Relaxed crystal structures

CuFeF6 (P42nm), relaxed in r2SCAN:
{"group": "P4_2nm", "cell": {"a": 4.712, "c": 8.591}, "sites": [["Cu", "2a", 0, 0, 0.333], ["Fe", "2a", 0, 0, 0.6828], ["F", "4c", 0.3195, 0.3195, 0.0051], ["F", "4c", 0.2848, 0.2848, 0.3252], ["F", "4c", 0.2871, 0.2871, 0.6874]]}

CuGaF6 (P42nm), relaxed in r2SCAN:
{"group": "P4_2nm", "cell": {"a": 4.619, "c": 8.5}, "sites": [["Cu", "2a", 0, 0, 0.333], ["Ga", "2a", 0, 0, 0.6804], ["F", "4c", 0.3152, 0.3152, 0.0048], ["F", "4c", 0.2897, 0.2897, 0.331], ["F", "4c", 0.2905, 0.2905, 0.68]]}

CuCoF6 (Pnn2), relaxed in r2SCAN:
{"group": "Pnn2", "cell": {"a": 4.46, "b": 4.561, "c": 8.362}, "sites": [["Cu", "2a", 0, 0, 0], ["Co", "2a", 0, 0, 0.3462], ["F", "4c", 0.2067, 0.1697, 0.179], ["F", "4c", 0.2228, 0.1796, 0.5018], ["F", "4c", 0.2335, 0.1918, 0.842]]}

CuCoF6 (P321), relaxed in r2SCAN:
{"group": "P321", "cell": {"a": 8.136, "c": 4.418}, "sites": [["Cu", "3e", 0.352, 0, 0], ["Co", "1a", 0, 0, 0], ["Co", "2d", "1/3", "2/3", 0.509], ["F", "6g", 0.118, 0.9001, 0.7791], ["F", "6g", 0.4281, 0.5486, 0.752], ["F", "6g", 0.2384, 0.7841, 0.2702]]}

CuInF6 (Pnn2), relaxed in r2SCAN:
{"group": "Pnn2", "cell": {"a": 4.79, "b": 4.878, "c": 8.911}, "sites": [["Cu", "2a", 0, 0, 0.333], ["In", "2a", 0, 0, 0.6824], ["F", "4c", 0.2953, 0.3395, 0.9918], ["F", "4c", 0.2441, 0.303, 0.3343], ["F", "4c", 0.2769, 0.3303, 0.6853]]}

CuInF6 (P42nm), relaxed in HSE06:
{"group": "P4_2nm", "cell": {"a": 4.897, "c": 8.968}, "sites": [["Cu", "2a", 0, 0, 0], ["In", "2a", 0, 0, 0.35], ["F", "4c", 0.178, 0.178, 0.1586], ["F", "4c", 0.1985, 0.1985, 0.856], ["F", "4c", 0.2281, 0.2281, 0.498]]}

CuInF6 (P-31c), relaxed in r2SCAN:
{"group": "P-31c", "cell": {"a": 4.93, "c": 9.289}, "sites": [["In", "2b", 0, 0, 0], ["Cu", "2d", "2/3", "1/3", 0.25], ["F", "12i", 0.3553, 0.0247, 0.131]]}

CuInF6 (P312), relaxed in r2SCAN:
{"group": "P312", "cell": {"a": 4.895, "c": 4.673}, "sites": [["In", "1a", 0, 0, 0], ["Cu", "1f", "2/3", "1/3", 0.5], ["F", "6l", 0.354, 0.0208, 0.2636]]}
